Relaxed crystal structures

La2NiRh (Amm2), relaxed in r2SCAN:
{"group": "Amm2", "cell": {"a": 4.184, "b": 3.945, "c": 11.254}, "sites": [["La", "2a", 0, 0, 0], ["La", "2b", 0.5, 0, 0.2707], ["Ni", "2a", 0, 0, 0.7158], ["Rh", "2b", 0.5, 0, 0.5518]]}

Tb2NiSi (Amm2), relaxed in r2SCAN:
{"group": "Amm2", "cell": {"a": 4.048, "b": 3.973, "c": 10.631}, "sites": [["Tb", "2a", 0, 0, 0], ["Tb", "2b", 0.5, 0, 0.2777], ["Ni", "2a", 0, 0, 0.7043], ["Si", "2b", 0.5, 0, 0.5718]]}

La2NiSi (Amm2), relaxed in r2SCAN:
{"group": "Amm2", "cell": {"a": 4.232, "b": 4.63, "c": 9.877}, "sites": [["La", "2a", 0, 0, 0], ["La", "2b", 0.5, 0, 0.3046], ["Ni", "2a", 0, 0, 0.7073], ["Si", "2b", 0.5, 0, 0.6113]]}

Er2NiCu (Amm2), relaxed in r2SCAN:
{"group": "Amm2", "cell": {"a": 4.319, "b": 3.651, "c": 9.988}, "sites": [["Er", "2a", 0, 0, 0], ["Er", "2b", 0.5, 0, 0.2778], ["Ni", "2a", 0, 0, 0.7113], ["Cu", "2b", 0.5, 0, 0.5673]]}

La2NiIr (Amm2), relaxed in r2SCAN:
{"group": "Amm2", "cell": {"a": 4.217, "b": 3.992, "c": 11.119}, "sites": [["La", "2a", 0, 0, 0], ["La", "2b", 0.5, 0, 0.2742], ["Ni", "2a", 0, 0, 0.7141], ["Ir", "2b", 0.5, 0, 0.5583]]}

Tb2NiGa (Amm2), relaxed in r2SCAN:
{"group": "Amm2", "cell": {"a": 4.331, "b": 3.721, "c": 10.901}, "sites": [["Tb", "2a", 0, 0, 0], ["Tb", "2b", 0.5, 0, 0.2782], ["Ni", "2a", 0, 0, 0.6998], ["Ga", "2b", 0.5, 0, 0.567]]}
